Relaxed structures from a DFT study of an O vacancy holding one H in amorphous Ga-Zn oxide (Ga:Zn = 2:1)

They can include metastable forms and reference structures, such as a clean host or a free molecule. Learned potentials proposed many of the starting structures, and made any amorphous part.

A periodic cell (Ga48HO95Zn24, charge -1), relaxed in r2SCAN:
168
Lattice="12.7984 0 0 0 12.7984 0 0 0 12.7984" pbc="T T T"
Ga 6.743 0.601 0.048
Ga 12.636 4.758 0.128
O 7.728 9.251 0.101
O 10.514 1.399 0.432
O 6.68 4.203 0.405
O 9.124 6.605 0.695
O 5.176 10.867 0.699
O 9.744 4.029 0.901
Zn 12.564 7.871 0.908
Ga 9.759 12.547 0.877
Ga 4.61 7.442 0.967
Ga 3.61 1.415 1.108
O 5.481 1.502 1.124
Zn 3.107 4.547 1.099
Zn 7.298 5.981 1.121
O 12.361 3.145 1.17
Zn 9.182 8.548 1.288
O 7.913 12.636 1.279
Ga 6.523 9.836 1.382
O 12.122 6.009 1.518
Ga 12.022 10.713 1.485
O 2.534 2.798 1.659
O 11.076 9.008 1.739
Ga 10.615 2.689 1.767
Ga 6.191 3.081 1.877
Zn 10.26 5.63 2.008
O 3.963 6.055 1.96
O 2.982 12.779 2.01
O 7.873 2.552 2.197
O 5.665 8.387 2.186
Zn 4.151 11.345 2.247
O 1.166 7.821 2.307
O 10.864 11.99 2.253
Ga 0.936 2.793 2.552
O 0.356 1.108 2.73
O 7.568 10.41 2.788
O 0.653 10.739 2.752
O 6.796 5.663 2.942
O 4.842 3.683 2.955
Ga 7.208 12.195 2.987
Ga 0.496 6.277 3.142
O 8.761 7.897 3.13
Ga 1.719 9.304 3.223
O 3.517 9.764 3.196
Zn 1.517 12.463 3.177
O 0.629 4.399 3.374
O 10.363 2.104 3.455
Ga 5.005 5.621 3.492
O 5.425 12.207 3.494
Zn 10.71 8.426 3.615
Zn 11.571 0.519 3.666
O 9.697 5.25 3.843
Ga 8.536 2.212 3.861
Ga 4.981 8.894 3.942
Ga 8.163 6.331 3.965
O 8.159 0.383 4.156
O 11.871 6.981 4.197
O 4.687 7.206 4.544
Ga 4.069 3.148 4.612
Zn 8.008 9.306 4.563
O 2.247 2.881 4.748
O 1.636 6.226 4.696
O 9.944 9.566 4.897
O 2.583 12.355 4.963
Ga 4.463 12.716 4.968
O 7.749 3.224 5.121
Ga 11.002 5.638 5.122
O 1.542 9.203 5.05
O 6.103 9.742 5.114
O 5.047 1.712 5.194
O 4.528 4.83 5.209
O 12.691 0.705 5.334
Ga 1.234 4.468 5.294
O 7.612 6.98 5.537
Zn 1.712 1.214 5.773
O 12.161 4.385 5.799
Zn 8.454 12.345 5.825
Ga 1.48 7.605 5.887
Zn 1.649 10.869 6.034
O 10.331 12.05 6.142
Ga 6.69 2.305 6.235
Ga 4.351 6.402 6.208
Ga 10.763 10.27 6.343
O 10.261 6.437 6.65
Ga 11.61 0.39 6.736
O 4.935 12.21 6.656
O 12.559 10.529 6.807
O 7.904 10.722 6.764
Ga 5.99 10.686 6.867
O 7.718 0.939 6.98
O 2.961 7.298 6.95
O 1.938 4.686 7.055
Ga 8.403 6.507 7.074
O 10.606 1.846 7.286
O 0.324 7.377 7.307
O 2.688 1.68 7.397
Zn 11.535 3.516 7.359
O 5.655 2.892 7.604
Ga 11.378 7.577 7.649
O 5.497 6.349 7.66
Zn 4.553 1.194 7.765
O 10.361 9.143 7.756
O 4.984 9.337 7.75
O 2.112 10.727 7.984
Ga 2.102 3.251 8.13
O 8.058 5.017 8.074
O 12.701 0.009 8.174
Ga 9.088 1.288 8.168
O 7.908 7.88 8.252
Zn 6.08 4.623 8.387
Zn 1.872 6.564 8.404
Ga 6.048 7.941 8.441
Ga 0.341 11.003 8.525
Ga 8.268 11.135 8.563
O 0.264 2.966 8.686
O 6.474 11.413 8.733
Ga 3.474 9.83 8.828
O 10.831 4.407 8.974
O 9.482 12.46 8.959
O 8.438 2.493 9.325
Ga 9.034 4.215 9.392
O 11.031 7.385 9.443
Ga 9.396 8.4 9.396
Ga 0.208 1.261 9.468
O 2.758 8.29 9.567
O 5.114 1.051 9.728
O 2.839 3.517 9.786
O 0.957 5.666 9.926
Ga 12.352 4.366 9.984
O 8.739 10.025 9.95
Zn 6.661 2.283 10.127
Ga 5.497 12.047 10.117
O 1.793 0.8 10.2
O 5.705 8.129 10.234
O 12.366 10.831 10.198
O 6.189 4.173 10.268
O 4.11 10.851 10.288
Zn 10.716 12.059 10.474
Zn 3.563 1.968 10.644
Zn 12.554 7.2 10.636
O 11.653 0.985 10.676
O 3.933 5.931 10.839
Ga 3.964 7.728 10.804
O 8.834 7.419 10.906
Ga 2.508 4.782 11.114
O 8.903 4.559 11.216
O 12.695 3.375 11.491
Zn 7.092 7.874 11.537
O 6.668 12.097 11.541
O 11.55 5.715 11.635
Ga 5.37 4.878 11.726
Zn 8.15 10.784 11.654
Ga 1.866 0.008 11.83
Ga 9.749 6.108 11.779
O 7.605 1.919 11.912
O 0.183 8.451 11.954
Ga 0.129 10.301 11.961
O 1.884 11.025 12.102
O 9.831 11.572 12.148
O 3.48 0.791 12.189
Zn 3.761 10.401 12.203
Ga 12.104 1.789 12.287
O 3.948 3.796 12.257
O 3.754 8.439 12.503
Ga 8.33 3.428 12.625
O 5.943 6.616 12.637
O 1.616 5.2 12.703
H 0.623 0.784 12.75

A periodic cell (Ga48HO95Zn24, charge -1), relaxed in HSE06:
168
Lattice="12.7984 0 0 0 12.7984 0 0 0 12.7984" pbc="T T T"
Ga 6.767 0.617 0.062
Ga 12.623 4.752 0.123
O 7.726 9.252 0.104
O 10.518 1.389 0.438
O 6.682 4.207 0.407
O 9.122 6.601 0.688
O 5.178 10.857 0.704
O 9.738 4.024 0.897
Zn 12.576 7.872 0.914
Ga 9.769 12.538 0.882
Ga 4.615 7.442 0.964
Ga 3.615 1.419 1.117
O 5.484 1.514 1.113
Zn 3.101 4.553 1.079
Zn 7.293 5.981 1.124
O 12.352 3.145 1.174
Zn 9.189 8.544 1.282
O 7.927 12.644 1.29
Ga 6.523 9.832 1.381
O 12.127 6.003 1.512
Ga 12.034 10.709 1.484
O 2.547 2.806 1.668
O 11.082 9.009 1.738
Ga 10.604 2.685 1.756
Ga 6.193 3.086 1.876
Zn 10.263 5.63 2.001
O 3.968 6.054 1.952
O 3.006 12.786 2.021
O 7.865 2.552 2.207
O 5.663 8.387 2.184
O 10.883 11.99 2.247
O 1.168 7.817 2.325
Zn 4.172 11.35 2.254
Ga 0.934 2.798 2.524
O 0.379 1.117 2.749
O 7.561 10.411 2.786
O 0.665 10.731 2.753
O 6.79 5.683 2.948
O 4.857 3.688 2.964
Ga 7.218 12.193 2.991
Ga 0.487 6.274 3.146
O 8.766 7.898 3.126
Ga 1.732 9.303 3.226
O 3.525 9.764 3.196
Zn 1.532 12.456 3.164
O 10.358 2.103 3.442
O 0.641 4.397 3.362
Ga 5 5.627 3.489
O 5.44 12.219 3.501
Zn 10.71 8.436 3.613
Zn 11.582 0.536 3.662
O 9.69 5.258 3.837
Ga 8.536 2.202 3.858
Ga 4.986 8.897 3.94
Ga 8.165 6.339 3.96
O 8.17 0.375 4.159
O 11.855 6.969 4.183
O 4.675 7.214 4.543
Ga 4.076 3.161 4.615
Zn 8.014 9.3 4.564
O 1.613 6.215 4.709
O 2.259 2.893 4.768
O 9.955 9.573 4.902
O 2.598 12.358 4.96
Ga 4.473 12.728 4.967
O 7.763 3.209 5.123
Ga 10.99 5.637 5.117
O 1.577 9.198 5.056
O 6.101 9.739 5.114
O 5.049 1.722 5.191
O 4.519 4.845 5.204
O 12.687 0.7 5.344
Ga 1.211 4.453 5.274
O 7.625 6.99 5.53
Zn 1.72 1.211 5.753
O 12.142 4.373 5.782
Zn 8.469 12.353 5.839
Ga 1.49 7.607 5.886
Zn 1.673 10.864 6.045
Ga 6.697 2.305 6.233
Ga 4.364 6.416 6.205
O 10.335 12.036 6.18
Ga 10.775 10.263 6.351
O 10.247 6.425 6.645
O 4.951 12.221 6.647
Ga 11.611 0.386 6.743
O 12.571 10.503 6.817
O 7.891 10.734 6.774
Ga 5.988 10.694 6.866
O 7.729 0.951 6.983
O 2.936 7.225 6.972
O 1.877 4.617 7.065
Ga 8.393 6.514 7.072
O 10.606 1.835 7.295
O 0.29 7.327 7.256
O 2.688 1.655 7.398
Zn 11.528 3.508 7.355
O 5.657 2.9 7.588
O 5.514 6.368 7.645
Ga 11.361 7.562 7.643
O 10.357 9.126 7.745
Zn 4.562 1.201 7.77
O 4.99 9.359 7.765
O 2.127 10.761 7.988
O 8.059 5.025 8.071
Ga 9.089 1.287 8.178
Ga 2.076 3.188 8.15
O 12.692 12.794 8.18
Zn 1.755 6.31 8.252
O 7.907 7.879 8.256
Zn 6.085 4.63 8.379
Ga 6.045 7.955 8.445
Ga 0.355 10.997 8.524
Ga 8.258 11.145 8.568
O 0.243 2.94 8.702
O 6.474 11.442 8.742
Ga 3.487 9.879 8.857
O 10.826 4.405 8.969
O 9.467 12.465 8.974
O 8.44 2.504 9.321
Ga 9.032 4.222 9.385
O 11.032 7.392 9.437
Ga 9.395 8.404 9.392
Ga 0.187 1.237 9.478
O 2.762 8.393 9.618
O 5.122 1.08 9.742
O 2.827 3.524 9.779
O 0.93 5.637 9.914
O 8.739 10.029 9.943
Ga 12.326 4.348 9.998
Zn 6.67 2.307 10.14
Ga 5.519 12.083 10.132
O 1.778 0.819 10.211
O 5.705 8.123 10.232
O 12.379 10.821 10.194
O 6.185 4.194 10.267
O 4.126 10.912 10.302
Zn 10.714 12.035 10.477
Zn 12.562 7.197 10.626
O 11.647 0.96 10.687
Zn 3.57 1.99 10.663
O 3.92 5.949 10.841
Ga 3.951 7.746 10.794
O 8.841 7.429 10.906
Ga 2.506 4.795 11.099
O 8.904 4.571 11.206
O 12.649 3.363 11.501
Zn 7.092 7.875 11.533
O 11.544 5.713 11.632
O 6.683 12.117 11.557
Ga 5.363 4.903 11.716
Zn 8.155 10.784 11.656
Ga 1.868 0.012 11.824
Ga 9.748 6.116 11.773
O 7.613 1.935 11.92
O 0.18 8.443 11.954
Ga 0.146 10.29 11.953
O 1.886 11.037 12.107
O 3.455 0.819 12.202
O 3.95 3.815 12.238
Zn 3.765 10.396 12.194
O 9.837 11.559 12.161
Ga 12.095 1.769 12.287
O 3.769 8.438 12.506
Ga 8.326 3.451 12.614
O 5.944 6.614 12.634
O 1.602 5.177 12.681
H 0.614 0.78 12.767

A periodic cell (Ga48HO95Zn24, charge +1), relaxed in r2SCAN:
168
Lattice="12.7984 0 0 0 12.7984 0 0 0 12.7984" pbc="T T T"
Ga 8.256 3.32 0.019
O 7.716 9.282 0.114
Ga 12.584 4.697 0.164
O 10.624 1.347 0.381
O 6.609 4.238 0.42
O 5.319 11.12 0.662
Zn 12.547 7.924 0.827
Ga 9.825 12.514 0.781
O 9.78 4.024 0.924
O 9.037 6.581 0.909
Ga 3.504 1.439 1.01
O 5.388 1.449 1.048
Ga 4.548 7.537 1.028
Zn 3.043 4.647 1.143
Zn 7.186 5.965 1.203
O 7.965 12.627 1.189
O 12.475 3.207 1.345
Zn 9.1 8.539 1.357
Ga 6.525 9.933 1.387
O 12.101 6.042 1.547
Ga 10.754 2.669 1.669
O 2.541 2.848 1.705
O 11.009 8.974 1.707
H 0.264 0.882 1.76
Ga 6.037 3.046 1.793
O 2.861 0.008 1.947
O 3.866 6.17 2.033
O 7.783 2.601 2.059
Zn 10.281 5.557 2.114
O 5.643 8.501 2.204
Zn 4.164 11.484 2.172
O 1.077 7.864 2.308
O 10.786 12.111 2.33
Ga 11.575 10.504 2.646
O 0.333 1.08 2.713
Ga 1.019 2.89 2.696
O 7.589 10.495 2.802
O 0.604 10.752 2.865
Ga 7.244 12.301 2.907
O 4.826 3.748 2.965
O 6.707 5.813 3.032
O 3.473 9.849 2.989
Ga 0.456 6.314 3.174
Ga 1.726 9.305 3.191
Zn 1.578 12.405 3.27
O 10.341 2.205 3.376
O 8.657 8.07 3.403
O 5.455 12.308 3.417
O 0.528 4.447 3.496
Ga 4.919 5.691 3.55
Zn 10.569 8.129 3.649
Ga 8.513 2.334 3.727
Zn 11.356 0.587 3.829
O 9.619 5.369 3.935
Ga 4.794 8.938 3.919
O 8.155 0.514 4.073
Ga 8.054 6.388 4.109
O 11.86 6.94 4.286
O 10.935 9.889 4.275
O 2.212 2.893 4.648
Ga 4.058 3.187 4.601
O 4.561 7.275 4.611
Zn 7.726 9.446 4.553
O 1.599 6.261 4.765
O 2.696 12.439 4.932
O 7.755 3.309 5.032
O 1.916 9.154 5.021
Ga 4.59 12.776 4.951
O 5.859 9.84 5.083
O 5.069 1.779 5.2
O 4.431 4.878 5.241
Ga 10.943 5.652 5.234
O 12.738 1.043 5.254
Ga 1.157 4.49 5.32
O 10.538 12.263 5.632
O 7.455 6.937 5.695
Zn 8.556 12.436 5.716
Zn 1.776 1.255 5.802
O 12.096 4.426 5.915
Ga 1.492 7.665 5.945
Ga 11.162 10.519 5.947
Zn 2.021 10.856 5.918
Ga 6.779 2.365 6.196
Ga 4.28 6.442 6.285
O 7.994 10.633 6.317
O 0.087 10.614 6.522
Ga 11.633 0.599 6.62
O 5.031 12.251 6.649
O 10.175 6.615 6.653
Ga 6.048 10.696 6.82
O 7.759 0.935 6.905
O 1.854 4.558 7.073
Ga 8.357 6.497 7.177
O 2.838 7.191 7.151
O 10.528 1.877 7.289
O 0.189 7.486 7.251
O 10.356 9.54 7.287
O 2.759 1.68 7.404
Zn 11.444 3.54 7.44
Ga 11.245 7.9 7.541
O 5.737 2.935 7.565
Zn 4.662 1.251 7.687
O 5.471 6.382 7.704
O 4.984 9.357 7.762
O 12.753 0.037 7.948
O 2.345 10.855 7.854
Ga 9.071 1.157 8.199
Ga 2.069 3.162 8.209
O 8.06 5.03 8.208
Zn 1.488 6.178 8.191
Ga 8.704 10.716 8.17
Ga 0.549 11.094 8.249
O 7.902 7.939 8.343
Zn 6.063 4.647 8.403
Ga 6.003 7.961 8.495
O 6.861 11.193 8.533
O 9.692 12.247 8.611
O 0.225 2.879 8.715
Ga 3.597 10.024 8.867
O 10.765 4.377 9.067
O 10.934 7.592 9.326
Ga 0.173 1.129 9.388
O 8.411 2.374 9.35
Ga 8.985 4.108 9.505
O 5.227 0.968 9.625
Ga 9.244 8.186 9.688
O 2.798 3.358 9.876
O 0.779 5.564 9.885
O 9.048 9.982 9.891
O 12.679 10.607 9.869
Ga 5.869 12.001 9.864
Ga 12.29 4.182 10.049
O 2.564 8.876 9.99
O 1.717 0.516 10.097
Zn 6.622 2.318 10.192
O 4.375 10.999 10.227
O 6.109 4.199 10.277
O 5.593 8.166 10.272
Zn 10.803 11.78 10.311
Zn 3.438 1.552 10.394
O 11.549 0.806 10.483
Zn 12.358 7.056 10.592
O 3.793 6.026 10.78
Ga 3.836 7.82 10.894
Ga 1.096 9.738 11.014
O 8.691 7.248 11.121
Ga 2.548 4.693 11.162
O 8.81 4.425 11.331
O 6.878 12.056 11.393
O 12.489 3.245 11.59
Zn 6.941 7.899 11.642
Zn 8.306 10.738 11.576
Ga 5.351 4.941 11.744
O 11.437 5.711 11.73
O 0.217 8.363 11.824
Ga 1.533 0.025 11.932
O 7.494 1.902 11.959
Ga 9.631 5.919 12.021
O 3.252 0.766 12.147
Ga 12.225 1.425 12.132
Zn 3.913 10.658 12.135
O 1.949 10.992 12.053
O 10.01 11.466 12.111
O 3.938 3.941 12.354
O 3.798 8.617 12.564
O 1.544 5.16 12.668
O 5.841 6.642 12.7
Ga 6.687 0.48 12.788

A periodic cell (Ga48HO95Zn24, charge +1), relaxed in HSE06:
168
Lattice="12.7984 0 0 0 12.7984 0 0 0 12.7984" pbc="T T T"
O 7.71 9.282 0.122
Ga 12.574 4.705 0.151
O 10.625 1.337 0.382
O 6.614 4.236 0.421
O 5.299 11.082 0.677
Zn 12.554 7.928 0.829
Ga 9.831 12.509 0.786
O 9.764 4.014 0.921
O 9.033 6.58 0.899
Ga 3.509 1.435 1.018
O 5.392 1.456 1.033
Ga 4.551 7.526 1.028
Zn 3.042 4.644 1.138
Zn 7.184 5.959 1.207
O 7.97 12.622 1.196
O 12.454 3.213 1.331
Zn 9.106 8.536 1.357
Ga 6.519 9.921 1.393
O 12.106 6.039 1.545
Ga 10.738 2.662 1.658
O 2.55 2.845 1.714
O 11.014 8.984 1.705
H 0.263 0.884 1.752
Ga 6.043 3.044 1.792
O 2.882 0.011 1.96
O 3.875 6.161 2.032
O 7.776 2.588 2.065
Zn 10.281 5.553 2.097
O 5.634 8.492 2.206
Zn 4.172 11.477 2.193
O 1.078 7.862 2.316
O 10.799 12.105 2.324
Ga 11.595 10.507 2.64
O 0.34 1.089 2.699
Ga 1.005 2.896 2.655
O 7.572 10.487 2.809
O 0.62 10.752 2.847
Ga 7.245 12.29 2.91
O 4.839 3.745 2.968
O 6.71 5.822 3.037
O 3.474 9.844 3.013
Ga 0.452 6.311 3.171
Ga 1.728 9.303 3.195
Zn 1.583 12.408 3.263
O 10.335 2.196 3.362
O 8.67 8.072 3.403
O 5.463 12.313 3.427
O 0.559 4.446 3.476
Ga 4.924 5.689 3.548
Ga 8.51 2.314 3.723
Zn 10.582 8.151 3.655
Zn 11.363 0.594 3.825
O 9.622 5.372 3.922
Ga 4.797 8.929 3.924
O 8.164 0.495 4.072
Ga 8.066 6.39 4.101
O 11.849 6.925 4.271
O 10.985 9.897 4.275
Ga 4.063 3.192 4.6
O 4.561 7.27 4.61
Zn 7.711 9.424 4.564
O 2.226 2.904 4.67
O 1.584 6.256 4.765
O 2.7 12.438 4.933
O 7.766 3.286 5.032
O 1.891 9.154 5.024
Ga 4.588 12.785 4.95
O 5.856 9.825 5.096
O 5.069 1.783 5.199
O 4.435 4.881 5.234
Ga 10.943 5.64 5.222
O 12.741 1.014 5.252
Ga 1.16 4.484 5.309
O 7.486 6.953 5.685
O 10.54 12.244 5.656
Zn 8.565 12.433 5.724
Zn 1.787 1.261 5.792
O 12.094 4.407 5.888
Ga 1.493 7.657 5.94
Zn 2.022 10.851 5.928
Ga 11.178 10.506 5.956
Ga 6.784 2.358 6.194
Ga 4.28 6.439 6.279
O 7.978 10.642 6.355
O 0.094 10.633 6.539
Ga 11.643 0.58 6.62
O 5.033 12.258 6.639
O 10.182 6.584 6.654
Ga 6.037 10.704 6.828
O 7.776 0.942 6.905
O 1.838 4.552 7.073
O 2.838 7.18 7.137
Ga 8.365 6.495 7.171
O 0.189 7.478 7.239
O 10.544 1.863 7.287
O 10.368 9.505 7.261
O 2.754 1.685 7.413
Zn 11.447 3.534 7.427
Ga 11.246 7.882 7.531
O 5.747 2.931 7.559
Zn 4.659 1.257 7.69
O 5.472 6.383 7.692
O 4.992 9.365 7.781
O 2.353 10.853 7.865
O 12.749 0.036 7.962
Ga 9.082 1.169 8.197
Ga 2.066 3.165 8.209
O 8.068 5.03 8.201
Zn 1.473 6.172 8.176
Ga 8.652 10.762 8.198
O 7.895 7.919 8.343
Ga 0.563 11.102 8.26
Zn 6.074 4.646 8.397
Ga 6.001 7.954 8.493
O 6.827 11.232 8.549
O 9.672 12.258 8.635
O 0.228 2.876 8.716
Ga 3.602 10.028 8.882
O 10.773 4.368 9.059
O 8.42 2.384 9.345
O 10.925 7.599 9.317
Ga 0.174 1.132 9.39
Ga 8.996 4.114 9.496
O 5.215 0.98 9.637
Ga 9.239 8.197 9.668
O 2.782 3.365 9.878
O 0.76 5.571 9.876
O 9.003 9.982 9.881
O 12.692 10.611 9.873
Ga 5.848 12.02 9.892
Ga 12.301 4.177 10.032
O 2.572 8.884 10.003
O 1.71 0.519 10.105
Zn 6.627 2.328 10.184
O 4.371 10.999 10.243
O 6.107 4.207 10.277
O 5.588 8.155 10.268
Zn 10.801 11.802 10.323
Zn 3.422 1.559 10.403
O 11.556 0.817 10.487
Zn 12.345 7.059 10.591
O 3.79 6.026 10.781
Ga 3.836 7.816 10.894
Ga 1.094 9.74 11.021
O 8.696 7.273 11.115
Ga 2.557 4.691 11.167
O 8.812 4.448 11.317
O 6.862 12.069 11.416
O 12.467 3.257 11.583
Zn 6.94 7.898 11.639
Zn 8.294 10.744 11.586
Ga 5.352 4.947 11.739
O 11.425 5.731 11.744
O 0.216 8.366 11.821
Ga 1.526 0.025 11.935
O 7.509 1.914 11.953
Ga 9.624 5.943 12.007
Ga 12.22 1.441 12.132
Zn 3.9 10.634 12.146
O 1.937 10.995 12.062
O 10 11.469 12.111
O 3.224 0.79 12.159
O 3.944 3.954 12.351
O 3.792 8.593 12.567
O 1.54 5.14 12.659
O 5.843 6.637 12.698
Ga 6.712 0.505 12.797
Ga 8.256 3.342 12.794

A periodic cell (Ga48HO95Zn24, charge +1), relaxed in r2SCAN:
168
Lattice="12.7984 0 0 0 12.7984 0 0 0 12.7984" pbc="T T T"
Ga 8.297 3.29 0.039
Zn 3.616 10.416 0.048
Ga 12.474 4.881 0.114
O 7.678 9.311 0.135
O 10.271 1.536 0.395
O 6.585 4.172 0.405
H 12.426 10.449 0.704
Ga 9.764 12.551 0.691
Ga 3.373 1.265 0.758
Zn 12.49 8.026 0.813
O 5.216 11.035 0.842
O 5.276 1.406 0.902
O 8.914 6.605 0.908
O 9.72 4.104 1.011
Ga 4.53 7.405 1.099
O 12.381 2.958 1.179
Zn 2.947 4.45 1.163
Zn 7.156 5.87 1.247
O 7.898 12.554 1.169
Zn 9.031 8.543 1.39
Ga 6.496 9.887 1.446
O 2.416 2.607 1.594
O 12.073 6.006 1.57
O 2.823 12.549 1.6
Ga 5.958 2.953 1.749
O 10.882 8.79 1.709
Ga 10.62 2.741 1.815
O 3.83 6.011 2.027
O 7.705 2.52 2.073
Zn 10.231 5.71 2.137
O 5.619 8.426 2.234
Ga 11.787 10.555 2.182
O 10.722 12.113 2.186
O 1.046 7.888 2.315
Zn 4.153 11.508 2.458
Ga 0.916 2.702 2.677
O 7.553 10.469 2.849
O 4.772 3.671 2.936
Ga 7.266 12.283 2.919
O 0.711 10.848 3.01
Zn 1.527 12.559 3.012
O 6.672 5.799 3.058
Ga 0.446 6.296 3.15
O 3.463 9.806 3.141
O 0.247 1.128 3.323
O 0.609 4.387 3.318
Ga 1.66 9.319 3.268
O 10.288 2.234 3.486
O 5.49 12.394 3.488
Ga 4.897 5.625 3.564
O 8.658 8.075 3.584
Zn 11.201 0.477 3.722
Zn 10.626 8.284 3.666
Ga 8.445 2.324 3.76
O 9.562 5.359 3.916
Ga 4.83 8.877 3.964
O 11.197 10.049 4.015
O 8.195 0.482 4.079
Ga 8.014 6.371 4.167
O 11.823 6.93 4.234
O 2.275 2.918 4.648
Ga 4.088 3.165 4.63
O 4.528 7.226 4.627
Zn 7.762 9.481 4.61
O 1.59 6.199 4.719
O 2.756 12.526 4.829
Ga 4.618 0.035 5.041
O 7.754 3.335 5.058
O 1.618 9.194 5.112
O 5.895 9.807 5.118
O 5.151 1.807 5.231
Ga 1.131 4.415 5.239
Ga 10.898 5.663 5.195
O 4.514 4.835 5.271
O 10.662 12.381 5.489
Ga 11.447 10.623 5.692
Zn 8.679 12.466 5.739
Zn 1.872 1.279 5.755
O 12.085 4.444 5.773
O 7.288 6.667 5.767
Zn 1.972 10.982 5.809
Ga 1.522 7.59 5.926
Ga 6.788 2.379 6.211
Ga 4.37 6.39 6.319
O 0.162 1.718 6.37
O 8.005 10.688 6.42
O 0.123 11.503 6.488
O 10.119 6.635 6.599
O 5.01 12.233 6.711
Ga 11.744 0.457 6.804
Ga 6.022 10.686 6.829
O 7.705 0.898 6.906
O 10.732 9.567 6.987
O 1.696 4.449 7.079
O 2.871 7.099 7.112
O 10.452 1.777 7.195
Zn 11.705 3.213 7.156
Ga 8.345 6.452 7.186
O 0.22 7.366 7.23
O 2.957 1.705 7.367
Ga 11.296 7.895 7.418
O 5.844 2.953 7.634
O 4.983 9.3 7.739
O 2.215 10.563 7.704
Zn 4.754 1.29 7.815
O 5.429 6.344 7.843
Zn 1.491 6.094 8.132
Ga 9.04 1.198 8.158
Ga 2.09 3.051 8.178
O 7.875 7.961 8.27
Ga 8.521 10.862 8.289
O 8.062 5.117 8.398
Ga 0.649 11.334 8.386
Zn 6.1 4.631 8.508
Ga 6.006 7.949 8.534
O 6.705 11.144 8.61
O 12.028 12.683 8.605
Ga 3.55 9.949 8.735
O 10.896 4.35 8.826
O 9.442 12.333 8.835
O 0.339 2.728 8.96
O 10.89 7.608 9.211
O 8.584 2.433 9.386
O 1.697 12.752 9.384
Ga 9.189 4.154 9.473
Ga 9.201 8.166 9.612
Ga 0.24 1.035 9.651
O 5.38 1.083 9.707
O 2.794 3.537 9.816
O 12.705 10.43 9.83
Ga 12.36 4.202 9.859
O 0.813 5.603 9.915
O 8.998 9.95 9.852
Ga 5.805 12.077 9.887
O 2.64 8.844 9.968
O 4.125 11.296 9.95
Zn 6.869 2.311 10.2
Zn 10.947 11.773 10.244
O 5.821 3.98 10.346
O 5.593 8.249 10.315
Zn 12.258 7.159 10.526
Zn 4.15 2.483 10.736
Ga 2.758 12.313 10.787
O 3.804 6.056 10.915
Ga 3.862 7.857 10.939
Ga 1.116 9.651 10.975
Ga 2.397 4.858 11.079
O 8.608 7.261 11.058
O 12.32 0.619 11.264
O 8.853 4.419 11.322
O 12.139 3.551 11.541
Zn 8.281 10.751 11.534
O 6.726 11.958 11.457
O 3.26 0.992 11.725
Zn 6.922 7.933 11.695
Ga 5.296 4.953 11.819
O 11.339 6.024 11.822
O 0.372 8.241 11.814
O 2.103 10.954 11.866
O 9.934 11.628 11.938
O 7.559 1.852 11.985
Ga 9.537 5.992 12.026
O 3.886 3.85 12.31
Ga 11.902 1.942 12.37
O 1.491 5.068 12.682
O 5.838 6.611 12.723
O 3.709 8.483 12.683
Ga 6.661 0.461 12.778
